Relaxed structures from a DFT study of Sb on Ge's site at the perfect screw dislocation in Ge (Fd-3m)

They can include metastable forms and reference structures, such as a clean host or a free molecule. Learned potentials proposed many of the starting structures, and made any amorphous part.

The defect in the dipole's cell (Ge575Sb, charge +1), relaxed in r2SCAN:
576
Lattice="21.2816 -19.7002 2.0054 20.7081 19.7002 -2.014 0 0 16.0607" pbc="T T T"
Ge 30.175 10.256 -1.006
Ge 27.839 9.488 -0.776
Ge 13.867 6.904 -0.658
Ge 13.873 9.362 -0.723
Ge 25.517 6.225 -0.572
Ge 16.19 10.207 -0.582
Ge 23.174 10.292 -0.568
Ge 25.488 13.592 -0.607
Ge 18.552 6.141 -0.489
Ge 20.865 6.987 -0.48
Ge 20.857 9.447 -0.523
Ge 16.19 12.667 -0.548
Ge 23.167 12.752 -0.515
Ge 18.504 13.509 -0.472
Ge 18.582 3.684 -0.344
Ge 18.48 15.967 -0.336
Ge 20.785 16.823 -0.313
Ge 20.721 19.278 -0.056
Ge 14.186 -0.474 0.049
Ge 16.443 0.381 -0.033
Ge 40.817 0.405 0.002
Ge 5.839 0.472 0.085
Ge 30.103 0.559 0.277
Ge 25.745 -3.672 0.406
Ge 14.113 -2.938 0.374
Ge 5.715 2.92 0.374
Ge 36.08 3.625 0.397
Ge 33.767 2.756 0.517
Ge 28.075 -2.856 0.56
Ge 8.048 3.67 0.63
Ge 11.827 -6.294 0.747
Ge 11.835 -3.875 0.668
Ge 8.047 6.149 0.734
Ge 30.468 -6.977 0.874
Ge 31.363 6.984 0.875
Ge 10.362 9.417 1.013
Ge 31.363 9.443 0.95
Ge 9.473 -6.984 1.083
Ge 10.361 6.95 1.093
Ge 32.781 -6.172 1.232
Ge 29.007 6.308 1.213
Ge 12.698 10.191 1.238
Ge 32.784 -3.693 1.332
Ge 29.035 3.89 1.289
Ge 26.677 10.294 1.285
Ge 26.675 12.762 1.347
Ge 7.064 -2.774 1.439
Ge 12.752 2.799 1.405
Ge 15.05 6.108 1.399
Ge 17.363 9.403 1.442
Ge 24.349 9.481 1.422
Ge 15.016 13.483 1.448
Ge 22.038 6.176 1.536
Ge 17.37 6.944 1.492
Ge 24.352 7.022 1.455
Ge 19.679 10.246 1.484
Ge 19.67 12.704 1.53
Ge 21.983 13.548 1.518
Ge 4.75 -3.64 1.562
Ge 35.115 -2.939 1.588
Ge 26.707 3.103 1.571
Ge 15.069 3.647 1.551
Ge 10.753 -0.567 1.674
Ge 19.752 2.859 1.701
Ge 22.055 3.716 1.676
Ge 21.951 16.005 1.663
Ge 34.996 -0.491 1.874
Sb 26.629 0.47 1.938
Ge 17.532 -0.454 2.037
Ge 24.211 -0.466 1.993
Ge 2.294 0.439 1.988
Ge 12.969 0.371 1.964
Ge 19.831 0.405 1.983
Ge 37.312 0.375 1.983
Ge 6.974 -0.339 2.115
Ge 20.043 -16.84 2.274
Ge 22.348 -15.985 2.297
Ge 22.214 -3.719 2.307
Ge 17.591 -2.911 2.28
Ge 22.321 -13.526 2.434
Ge 19.946 -7.009 2.441
Ge 15.284 -3.755 2.384
Ge 24.528 -2.894 2.355
Ge 37.261 2.823 2.354
Ge 4.545 3.74 2.388
Ge 17.658 -12.767 2.476
Ge 24.636 -12.687 2.511
Ge 17.645 -10.307 2.528
Ge 24.633 -10.227 2.546
Ge 19.963 -9.467 2.485
Ge 15.301 -6.212 2.523
Ge 22.261 -6.173 2.452
Ge 15.338 -13.608 2.567
Ge 26.957 -6.927 2.624
Ge 10.624 -2.892 2.614
Ge 12.99 -9.492 2.735
Ge 26.951 -9.386 2.688
Ge 12.988 -7.043 2.741
Ge 29.325 -3.665 2.706
Ge 32.558 3.641 2.656
Ge 29.297 -6.139 2.818
Ge 9.2 3.007 2.764
Ge 32.548 6.112 2.801
Ge 30.146 0.601 2.928
Ge 9.103 0.597 3.048
Ge 30.177 10.27 3.017
Ge 33.985 -7.056 3.237
Ge 8.3 -6.128 3.162
Ge 30.204 3.013 3.223
Ge 11.55 6.113 3.172
Ge 8.315 -3.653 3.283
Ge 11.552 3.643 3.316
Ge 27.846 7.029 3.29
Ge 13.866 9.399 3.3
Ge 27.845 9.489 3.273
Ge 31.634 -2.898 3.364
Ge 13.873 6.933 3.365
Ge 16.191 10.215 3.434
Ge 23.171 10.283 3.446
Ge 25.484 13.58 3.395
Ge 18.544 6.133 3.525
Ge 25.517 6.231 3.468
Ge 20.859 6.98 3.534
Ge 20.853 9.439 3.489
Ge 16.183 12.673 3.468
Ge 23.165 12.742 3.497
Ge 18.497 13.517 3.546
Ge 36.287 -3.759 3.593
Ge 3.546 -2.836 3.631
Ge 16.259 2.819 3.618
Ge 25.521 3.776 3.617
Ge 38.593 -2.912 3.695
Ge 23.224 2.9 3.704
Ge 18.57 3.673 3.67
Ge 18.473 15.976 3.685
Ge 20.778 16.827 3.708
Ge 38.54 -0.454 3.936
Ge 3.38 -0.393 3.985
Ge 20.977 -0.425 4.031
Ge 28.097 -0.379 4.013
Ge 16.303 0.372 3.99
Ge 23.254 0.447 4.021
Ge 33.987 0.373 4.011
Ge 40.84 0.402 3.989
Ge 20.697 19.281 3.988
Ge 13.985 -0.49 4.099
Ge 5.638 0.459 4.067
Ge 23.523 -16.808 4.276
Ge 18.866 -16.028 4.318
Ge 18.756 -3.735 4.305
Ge 21.062 -2.881 4.285
Ge 31.78 -0.579 4.309
Ge 18.786 -6.193 4.442
Ge 25.742 -3.653 4.441
Ge 14.11 -2.938 4.389
Ge 5.713 2.922 4.392
Ge 36.073 3.646 4.427
Ge 18.834 -13.568 4.462
Ge 25.808 -13.504 4.522
Ge 21.151 -12.723 4.452
Ge 21.14 -10.262 4.495
Ge 23.459 -9.422 4.539
Ge 16.472 -7.031 4.519
Ge 23.449 -6.96 4.488
Ge 14.169 -12.788 4.624
Ge 16.479 -9.491 4.553
Ge 25.773 -6.121 4.586
Ge 11.777 -3.687 4.644
Ge 28.078 -2.834 4.576
Ge 33.755 2.799 4.571
Ge 28.129 -12.69 4.697
Ge 14.164 -10.332 4.692
Ge 28.13 -10.233 4.712
Ge 11.781 -6.166 4.749
Ge 7.992 3.859 4.686
Ge 8.002 6.278 4.765
Ge 30.471 -6.991 4.898
Ge 31.36 6.953 4.88
Ge 30.46 -9.452 4.968
Ge 10.367 9.426 5.03
Ge 31.357 9.42 4.96
Ge 9.466 -6.964 5.11
Ge 10.357 6.966 5.101
Ge 32.825 -6.302 5.232
Ge 29.045 6.158 5.244
Ge 32.839 -3.883 5.311
Ge 12.695 10.209 5.285
Ge 26.659 10.32 5.3
Ge 7.075 -2.816 5.42
Ge 29.049 3.678 5.355
Ge 15.049 6.092 5.412
Ge 24.342 9.484 5.442
Ge 26.658 12.775 5.367
Ge 12.762 2.76 5.453
Ge 17.369 6.938 5.509
Ge 24.341 7.026 5.482
Ge 17.363 9.4 5.456
Ge 19.682 10.244 5.498
Ge 19.674 12.704 5.54
Ge 15.018 13.484 5.472
Ge 21.99 13.552 5.53
Ge 4.757 -3.66 5.563
Ge 35.117 -2.94 5.602
Ge 26.717 2.93 5.607
Ge 15.078 3.624 5.57
Ge 22.03 6.176 5.551
Ge 9.072 0.551 5.689
Ge 19.747 2.86 5.713
Ge 22.052 3.717 5.691
Ge 21.962 16.012 5.674
Ge 35.196 -0.478 5.928
Ge 26.82 0.483 5.935
Ge 17.523 -0.458 6.005
Ge 6.857 -0.388 5.98
Ge 24.507 -0.401 6.011
Ge 19.802 0.405 5.98
Ge 37.452 0.376 6.008
Ge 12.851 0.325 6.129
Ge 2.289 0.436 6.056
Ge 20.049 -16.845 6.284
Ge 22.354 -15.995 6.308
Ge 22.24 -3.695 6.327
Ge 17.582 -2.912 6.287
Ge 22.327 -13.536 6.447
Ge 15.278 -3.762 6.402
Ge 24.554 -2.845 6.386
Ge 37.282 2.82 6.359
Ge 4.542 3.739 6.401
Ge 17.66 -12.756 6.495
Ge 24.642 -12.694 6.527
Ge 17.65 -10.296 6.546
Ge 19.968 -9.456 6.504
Ge 19.957 -6.997 6.46
Ge 15.299 -6.219 6.531
Ge 22.274 -6.154 6.471
Ge 15.342 -13.594 6.596
Ge 24.632 -10.236 6.561
Ge 26.95 -6.959 6.635
Ge 9.201 2.874 6.631
Ge 12.98 -9.496 6.719
Ge 26.958 -9.424 6.697
Ge 12.977 -7.036 6.705
Ge 29.283 -3.686 6.708
Ge 32.513 3.639 6.708
Ge 29.277 -6.152 6.834
Ge 10.626 -3.021 6.778
Ge 32.526 6.114 6.828
Ge 31.727 -0.619 6.951
Ge 30.173 10.253 7.025
Ge 10.723 -0.612 7.063
Ge 8.278 -6.124 7.189
Ge 31.632 -3.03 7.234
Ge 11.53 6.108 7.179
Ge 33.979 -7.034 7.305
Ge 8.275 -3.655 7.332
Ge 11.511 3.635 7.299
Ge 27.835 7.033 7.251
Ge 13.873 9.362 7.308
Ge 27.839 9.484 7.256
Ge 30.204 2.876 7.381
Ge 13.867 6.904 7.372
Ge 16.19 10.207 7.448
Ge 25.488 13.593 7.424
Ge 18.552 6.141 7.543
Ge 25.522 6.201 7.468
Ge 20.857 9.446 7.508
Ge 23.173 10.293 7.465
Ge 16.19 12.667 7.482
Ge 23.166 12.753 7.517
Ge 36.283 -3.76 7.606
Ge 3.568 -2.84 7.637
Ge 16.278 2.827 7.644
Ge 25.53 3.743 7.609
Ge 20.865 6.986 7.553
Ge 18.504 13.508 7.559
Ge 38.587 -2.91 7.721
Ge 23.225 2.894 7.713
Ge 18.583 3.683 7.689
Ge 18.48 15.966 7.695
Ge 20.785 16.824 7.717
Ge 33.856 0.323 7.877
Ge 38.537 -0.457 8.004
Ge 3.521 -0.392 8.007
Ge 20.975 -0.424 8.011
Ge 27.856 -0.394 8.048
Ge 16.441 0.381 8.001
Ge 23.275 0.437 7.959
Ge 40.818 0.405 8.033
Ge 20.722 19.278 7.974
Ge 14.185 -0.475 8.081
Ge 5.839 0.472 8.115
Ge 23.516 -16.806 8.303
Ge 18.876 -16.021 8.328
Ge 18.751 -3.728 8.316
Ge 21.057 -2.878 8.294
Ge 30.073 0.55 8.319
Ge 14.113 -2.938 8.405
Ge 5.715 2.92 8.405
Ge 36.078 3.625 8.428
Ge 18.842 -13.564 8.473
Ge 25.81 -13.503 8.547
Ge 21.155 -12.722 8.463
Ge 21.143 -10.264 8.508
Ge 16.464 -7.031 8.536
Ge 23.45 -6.965 8.503
Ge 18.779 -6.188 8.456
Ge 25.751 -3.671 8.45
Ge 14.151 -12.775 8.643
Ge 16.473 -9.49 8.569
Ge 23.46 -9.423 8.552
Ge 25.771 -6.133 8.599
Ge 28.068 -2.825 8.599
Ge 33.764 2.757 8.551
Ge 14.146 -10.307 8.706
Ge 11.834 -3.876 8.699
Ge 8.048 3.669 8.661
Ge 28.123 -12.668 8.764
Ge 28.127 -10.215 8.759
Ge 11.826 -6.296 8.777
Ge 8.047 6.148 8.765
Ge 30.468 -6.981 8.911
Ge 31.352 6.972 8.906
Ge 30.465 -9.447 8.987
Ge 10.363 9.415 9.044
Ge 31.359 9.433 8.981
Ge 9.472 -6.986 9.114
Ge 10.362 6.949 9.124
Ge 28.999 6.281 9.243
Ge 32.78 -6.172 9.263
Ge 28.988 3.861 9.322
Ge 12.699 10.191 9.269
Ge 26.677 10.292 9.315
Ge 32.782 -3.693 9.367
Ge 12.751 2.799 9.435
Ge 15.05 6.108 9.429
Ge 26.675 12.761 9.377
Ge 7.064 -2.774 9.469
Ge 17.369 6.945 9.523
Ge 24.355 7.017 9.485
Ge 17.362 9.403 9.473
Ge 24.35 9.477 9.452
Ge 19.678 10.246 9.515
Ge 15.016 13.483 9.478
Ge 21.982 13.55 9.549
Ge 4.75 -3.64 9.593
Ge 35.114 -2.939 9.62
Ge 26.709 2.923 9.615
Ge 15.069 3.647 9.581
Ge 22.041 6.171 9.567
Ge 19.67 12.704 9.56
Ge 10.751 -0.567 9.704
Ge 19.757 2.858 9.731
Ge 22.062 3.711 9.706
Ge 21.951 16.006 9.694
Ge 34.992 -0.491 9.906
Ge 26.628 0.46 9.948
Ge 24.373 -0.402 10.025
Ge 2.295 0.439 10.018
Ge 12.967 0.371 9.995
Ge 19.837 0.404 10.012
Ge 37.309 0.375 10.014
Ge 17.536 -0.454 10.067
Ge 6.974 -0.34 10.146
Ge 20.042 -16.84 10.304
Ge 22.348 -15.985 10.327
Ge 22.232 -3.703 10.336
Ge 17.591 -2.911 10.309
Ge 15.284 -3.756 10.414
Ge 24.538 -2.847 10.382
Ge 37.261 2.823 10.384
Ge 4.545 3.74 10.418
Ge 22.321 -13.527 10.464
Ge 17.658 -12.766 10.506
Ge 24.636 -12.687 10.542
Ge 19.965 -9.463 10.515
Ge 19.952 -7.003 10.471
Ge 22.267 -6.16 10.482
Ge 15.337 -13.607 10.597
Ge 17.647 -10.305 10.559
Ge 24.633 -10.227 10.577
Ge 15.3 -6.213 10.554
Ge 10.624 -2.893 10.644
Ge 26.951 -9.385 10.719
Ge 26.957 -6.927 10.655
Ge 29.316 -3.66 10.732
Ge 32.552 3.642 10.687
Ge 12.986 -9.497 10.765
Ge 12.987 -7.046 10.772
Ge 29.295 -6.134 10.85
Ge 9.2 3.007 10.795
Ge 32.547 6.111 10.831
Ge 30.104 0.595 10.959
Ge 30.176 10.268 11.046
Ge 9.102 0.597 11.079
Ge 8.299 -6.129 11.193
Ge 30.201 3.005 11.24
Ge 11.55 6.113 11.203
Ge 33.985 -7.056 11.268
Ge 8.314 -3.654 11.313
Ge 11.552 3.643 11.347
Ge 27.845 7.024 11.314
Ge 13.866 9.399 11.331
Ge 27.845 9.484 11.302
Ge 31.626 -2.895 11.394
Ge 13.873 6.933 11.395
Ge 25.484 13.58 11.425
Ge 25.522 6.208 11.489
Ge 20.854 9.439 11.519
Ge 16.191 10.215 11.464
Ge 23.17 10.284 11.473
Ge 16.183 12.673 11.498
Ge 23.165 12.743 11.526
Ge 36.287 -3.759 11.622
Ge 16.259 2.819 11.647
Ge 25.535 3.75 11.611
Ge 18.544 6.133 11.554
Ge 20.86 6.979 11.561
Ge 18.497 13.517 11.576
Ge 38.593 -2.912 11.725
Ge 3.546 -2.836 11.662
Ge 23.233 2.895 11.735
Ge 18.57 3.673 11.697
Ge 18.473 15.976 11.715
Ge 20.778 16.828 11.738
Ge 27.975 -0.351 11.884
Ge 38.542 -0.454 11.964
Ge 3.381 -0.392 12.015
Ge 16.302 0.372 12.017
Ge 23.279 0.441 12.015
Ge 33.975 0.371 12.04
Ge 40.842 0.403 12.019
Ge 20.697 19.281 12.018
Ge 13.984 -0.49 12.128
Ge 20.997 -0.424 12.051
Ge 5.638 0.459 12.097
Ge 23.523 -16.808 12.307
Ge 18.865 -16.027 12.347
Ge 18.759 -3.734 12.334
Ge 21.064 -2.879 12.309
Ge 31.761 -0.57 12.326
Ge 14.11 -2.938 12.418
Ge 5.713 2.922 12.422
Ge 18.834 -13.567 12.492
Ge 21.151 -12.722 12.482
Ge 21.14 -10.261 12.525
Ge 16.473 -7.031 12.549
Ge 23.451 -6.958 12.515
Ge 18.787 -6.192 12.471
Ge 25.743 -3.648 12.453
Ge 36.073 3.646 12.457
Ge 25.808 -13.504 12.552
Ge 16.48 -9.49 12.582
Ge 23.46 -9.42 12.568
Ge 25.772 -6.115 12.614
Ge 28.06 -2.785 12.576
Ge 33.755 2.8 12.596
Ge 14.168 -12.787 12.654
Ge 28.129 -12.69 12.727
Ge 14.164 -10.332 12.722
Ge 28.131 -10.233 12.742
Ge 11.777 -3.688 12.674
Ge 7.992 3.859 12.717
Ge 11.781 -6.167 12.778
Ge 8.002 6.279 12.795
Ge 30.472 -6.993 12.924
Ge 31.361 6.955 12.909
Ge 30.46 -9.453 12.998
Ge 31.358 9.421 12.989
Ge 9.466 -6.966 13.14
Ge 10.357 6.966 13.132
Ge 10.367 9.426 13.059
Ge 32.825 -6.3 13.261
Ge 32.837 -3.88 13.338
Ge 29.046 6.159 13.269
Ge 12.695 10.21 13.315
Ge 26.659 10.32 13.327
Ge 7.075 -2.816 13.45
Ge 29.048 3.68 13.369
Ge 15.049 6.092 13.442
Ge 26.658 12.775 13.396
Ge 12.762 2.76 13.483
Ge 17.369 6.938 13.538
Ge 24.341 7.027 13.493
Ge 17.363 9.4 13.486
Ge 24.342 9.483 13.466
Ge 19.682 10.244 13.527
Ge 15.018 13.484 13.503
Ge 4.756 -3.66 13.594
Ge 35.115 -2.941 13.631
Ge 26.715 2.932 13.619
Ge 15.078 3.624 13.6
Ge 22.03 6.177 13.58
Ge 19.674 12.705 13.57
Ge 21.99 13.552 13.56
Ge 9.072 0.551 13.719
Ge 19.745 2.861 13.74
Ge 22.05 3.718 13.711
Ge 21.962 16.012 13.704
Ge 26.815 0.481 13.886
Ge 17.523 -0.459 14.029
Ge 35.197 -0.478 13.951
Ge 6.856 -0.388 14.01
Ge 24.505 -0.401 14.025
Ge 19.802 0.405 13.992
Ge 37.453 0.376 14.034
Ge 2.29 0.437 14.086
Ge 12.852 0.326 14.158
Ge 20.05 -16.844 14.313
Ge 22.355 -15.994 14.338
Ge 17.582 -2.912 14.314
Ge 15.278 -3.762 14.432
Ge 22.239 -3.695 14.353
Ge 24.552 -2.845 14.401
Ge 37.283 2.82 14.388
Ge 4.542 3.74 14.432
Ge 22.328 -13.535 14.477
Ge 17.66 -12.755 14.525
Ge 19.969 -9.456 14.533
Ge 19.957 -6.997 14.49
Ge 22.274 -6.154 14.499
Ge 15.342 -13.594 14.625
Ge 24.643 -12.694 14.557
Ge 17.65 -10.296 14.576
Ge 24.633 -10.235 14.59
Ge 15.299 -6.219 14.56
Ge 12.98 -9.496 14.748
Ge 26.959 -9.422 14.726
Ge 12.977 -7.036 14.735
Ge 26.951 -6.957 14.66
Ge 29.283 -3.678 14.705
Ge 9.201 2.874 14.662
Ge 32.521 3.643 14.734
Ge 10.626 -3.02 14.808
Ge 29.277 -6.147 14.855
Ge 32.528 6.118 14.856
Ge 31.743 -0.619 14.965
Ge 10.724 -0.612 15.093
Ge 8.278 -6.124 15.218
Ge 11.53 6.108 15.21
Ge 33.979 -7.033 15.334
Ge 31.63 -3.027 15.262
Ge 11.511 3.635 15.329
Ge 27.838 7.038 15.275
Ge 8.276 -3.655 15.362
Ge 30.21 2.885 15.394
Ge 36.283 -3.759 15.634
Ge 25.51 3.77 15.595
Ge 3.568 -2.84 15.667
Ge 16.277 2.827 15.674
Ge 23.213 2.902 15.742
Ge 38.587 -2.91 15.751
Ge 27.932 -0.448 15.945
Ge 33.866 0.323 15.903
Ge 38.537 -0.457 16.033
Ge 3.521 -0.392 16.037
Ge 20.951 -0.428 16.033
Ge 23.245 0.44 15.951
Ge 23.516 -16.806 16.333
Ge 18.747 -3.73 16.345
Ge 21.053 -2.882 16.319
Ge 18.877 -16.021 16.358
Ge 18.842 -13.564 16.503
Ge 21.156 -12.722 16.493
Ge 21.143 -10.264 16.538
Ge 23.449 -6.965 16.531
Ge 18.778 -6.19 16.485
Ge 25.81 -13.502 16.577
Ge 16.474 -9.49 16.599
Ge 23.461 -9.424 16.582
Ge 16.463 -7.031 16.565
Ge 25.772 -6.135 16.627
Ge 14.153 -12.773 16.673
Ge 14.147 -10.305 16.735
Ge 28.124 -12.667 16.794
Ge 28.127 -10.214 16.788
Ge 30.465 -9.444 17.015
